Relaxed structures from a DFT study of the 180° domain wall on (10-10) in wurtzite Al0.667Mg0.167Hf0.167N

They can include metastable forms and reference structures, such as a clean host or a free molecule. Learned potentials proposed many of the starting structures, and made any amorphous part.

The alloy with the wall at one place (Al72Hf18Mg18N108), relaxed in r2SCAN+rVV10:
216
Lattice="9.9922 0 0 0 9.7321 0 -0.0106 1.575 25.3254" pbc="T T T"
N 7.665 8.772 0.809
N 2.7 2.487 0.934
N 7.747 2.507 0.939
N 2.625 8.728 0.938
Mg 9.789 8.708 0.948
Al 4.627 2.456 0.951
Al 9.698 2.454 0.96
N 7.82 5.493 0.997
Al 4.648 5.616 1.035
Al 9.719 5.592 1.006
Al 4.59 8.767 1.011
N 2.776 5.597 1.067
N 5.122 0.749 1.796
Hf 7.269 0.69 1.769
N 0.091 0.83 1.815
Hf 2.109 0.76 1.858
N 0.28 3.998 1.859
N 5.241 3.976 1.925
Al 7.131 4.042 1.87
Al 2.177 4.058 1.904
N 5.104 7.228 1.936
Mg 7.178 7.168 1.944
N 0.284 7.053 2.016
Al 2.16 7.112 1.961
N 7.753 4.175 3.638
N 2.75 4.038 3.686
Al 9.696 4.073 3.691
Al 4.613 7.099 3.741
N 7.463 0.55 3.825
N 2.707 0.594 3.813
Mg 9.693 0.597 3.817
Hf 4.774 0.724 3.839
Al 4.625 4.027 3.77
Al 9.681 7.114 3.821
N 2.73 7.18 3.804
N 7.802 7.152 3.887
N 9.82 2.451 4.605
Mg 2.03 2.41 4.725
Hf 7.56 2.447 4.692
N 0.27 5.542 4.732
Al 2.179 5.543 4.691
N 5.255 5.579 4.694
Al 7.159 5.627 4.705
N 5.281 8.634 4.688
Al 7.204 8.635 4.723
Al 2.102 8.717 4.723
N 5.247 2.486 4.771
N 0.242 8.646 4.787
N 2.816 5.441 6.443
Al 4.666 5.478 6.545
N 7.736 5.492 6.534
N 2.701 8.882 6.494
Al 4.576 2.41 6.616
Al 9.674 5.54 6.574
N 7.686 8.643 6.556
Hf 4.694 8.714 6.643
Al 9.685 8.662 6.583
N 2.656 2.295 6.703
Mg 9.85 2.406 6.657
N 7.746 2.482 6.683
N 5.304 0.787 7.388
N 0.107 0.525 7.534
Al 2.064 0.65 7.462
Hf 7.362 0.722 7.499
N 5.264 3.943 7.497
Al 2.178 4.002 7.468
Al 7.147 4.009 7.546
Al 7.245 7.024 7.497
N 0.081 7.124 7.526
Mg 2.139 7.089 7.491
N 0.308 4.119 7.598
N 5.318 6.994 7.591
N 2.867 3.997 9.209
Al 4.721 3.986 9.334
Al 9.657 4.005 9.348
N 7.771 7.048 9.335
N 2.587 10.289 9.282
Mg 4.668 0.677 9.383
Al 9.784 0.689 9.389
N 7.723 3.934 9.354
Al 4.647 7.091 9.422
Al 9.708 7.071 9.361
N 2.827 7.282 9.363
N 7.808 0.818 9.481
N 0.23 2.35 10.158
Hf 2.265 2.359 10.194
Al 2.148 8.716 10.226
N 5.227 2.418 10.281
Al 7.119 2.417 10.337
N 0.143 5.54 10.338
N 5.279 5.54 10.302
Al 7.174 5.474 10.273
Mg 2.213 5.607 10.301
Hf 7.327 8.768 10.343
N 5.322 8.676 10.353
N 0.141 8.76 10.351
N 2.874 2.335 12.136
N 7.589 2.297 12.147
Al 4.788 2.396 12.113
N 7.782 5.431 12.076
Al 4.635 5.495 12.127
N 2.755 8.714 12.065
Al 4.665 8.753 12.119
Mg 9.646 2.35 12.182
Al 9.732 5.48 12.165
N 2.811 5.635 12.227
Al 9.768 8.794 12.247
N 7.829 8.902 12.342
N 5.318 3.958 12.967
Al 2.17 7.126 13.024
N 5.254 7.175 13.02
Al 7.189 3.881 13.082
Hf 7.277 7.071 13.112
N 0.188 7.163 13.124
Hf 2.323 10.423 13.143
N 5.173 10.41 13.06
Al 7.113 10.533 13.1
N 0.126 4.022 13.209
Mg 2.169 3.99 13.168
N 0.297 10.323 13.203
Al 4.642 7.202 14.822
N 2.759 7.272 14.798
Mg 4.747 3.855 14.917
N 7.777 10.597 14.898
N 7.685 3.948 14.973
Al 9.665 3.968 14.995
Al 9.78 7.097 15.022
Al 4.72 10.473 14.957
Al 9.689 10.504 14.989
N 2.727 3.805 15.123
N 7.844 6.962 15.053
N 2.85 10.54 15.104
N 5.308 8.788 15.633
N 5.069 5.694 15.799
N 0.224 2.314 15.922
Al 7.16 2.387 15.876
Al 7.013 5.463 15.922
N 0.345 5.554 15.913
Mg 2.161 8.844 15.874
Hf 7.412 8.805 15.858
N 5.307 2.162 15.974
Al 2.186 2.315 15.989
Hf 2.522 5.556 15.963
N 9.945 8.829 15.964
N 7.267 5.458 17.718
Hf 4.898 8.837 17.736
Al 0.325 2.382 17.834
Al 5.282 2.369 17.842
N 7.261 2.401 17.814
Al 0.31 5.53 17.813
Al 0.416 8.805 17.847
N 7.057 8.844 17.834
N 2.223 2.329 17.909
Mg 5.214 5.513 17.878
N 2.271 5.535 18.05
N 2.383 8.844 17.96
N 9.709 3.946 18.627
N 9.848 7.199 18.612
Al 7.836 4.026 18.658
Mg 7.737 7.096 18.716
N 4.699 3.796 18.821
N 4.637 7.217 18.771
N 9.84 10.424 18.794
Al 2.757 10.534 18.846
Hf 7.778 10.453 18.772
Al 2.842 3.889 18.865
Al 2.781 7.152 18.902
N 4.711 10.574 18.857
N 7.211 4.057 20.519
Mg 0.343 3.916 20.604
Al 5.229 3.99 20.606
Hf 0.136 7.184 20.648
N 2.373 3.892 20.68
N 2.226 7.202 20.726
Mg 5.362 7.174 20.656
N 7.133 10.386 20.706
Al 0.382 10.506 20.711
N 2.266 10.502 20.682
Al 5.198 10.486 20.68
N 7.51 7.232 20.779
N 4.704 5.49 21.509
Al 2.787 8.851 21.544
N 4.652 8.927 21.496
N 9.685 2.248 21.641
Al 2.874 2.372 21.626
Hf 7.671 2.406 21.647
Al 2.86 5.502 21.584
Al 7.802 5.561 21.563
Al 7.837 8.849 21.593
N 9.746 8.973 21.621
N 4.858 2.337 21.676
N 9.689 5.516 21.684
N 2.219 5.446 23.37
N 7.337 5.402 23.374
Al 0.338 5.507 23.448
Mg 5.237 5.494 23.429
Al 0.39 8.888 23.441
N 2.316 8.933 23.372
N 7.238 9.013 23.358
Al 0.352 2.334 23.461
N 2.248 2.347 23.459
Hf 5.155 8.895 23.466
Al 5.273 2.386 23.584
N 7.192 2.358 23.656
N 9.803 10.455 24.231
Al 2.814 3.967 24.312
Hf 7.597 7.162 24.349
N 9.875 7.231 24.344
Al 2.716 10.479 24.344
Al 7.927 10.473 24.332
N 9.773 3.925 24.373
Al 7.863 3.964 24.38
Mg 2.453 7.163 24.41
N 4.693 3.871 24.454
N 4.649 10.574 24.473
N 5.235 7.223 24.568
